Relaxed crystal structures

Ag2GeTeO6 (R3), relaxed in HSE06:
{"group": "R3", "cell": {"a": 5.116, "c": 17.203}, "sites": [["Ag", "3a", 0, 0, 0], ["Ag", "3a", 0, 0, 0.2813], ["Ge", "3a", 0, 0, 0.476], ["Te", "3a", 0, 0, 0.8042], ["O", "9b", 0.0078, 0.3901, 0.0774], ["O", "9b", 0.0528, 0.7185, 0.5353]]}

Cs3Tl(TeO3)2 (P-3), relaxed in HSE06:
{"group": "P-3", "cell": {"a": 6.723, "c": 8.018}, "sites": [["Cs", "1a", 0, 0, 0], ["Cs", "2d", "1/3", "2/3", 0.3601], ["Tl", "1b", 0, 0, 0.5], ["Te", "2d", "1/3", "2/3", 0.8244], ["O", "6g", 0.1605, 0.3838, 0.7224]]}

Ba2PbTeO6 (C2/m), relaxed in HSE06:
{"group": "C2/m", "cell": {"a": 10.515, "b": 6.068, "c": 6.187, "beta": 124.86}, "sites": [["Ba", "4i", 0.2468, 0, 0.7399], ["Pb", "2a", 0, 0, 0], ["Te", "2d", 0, 0.5, 0.5], ["O", "4i", 0.2833, 0, 0.2083], ["O", "8j", 0.0423, 0.2753, 0.3273]]}
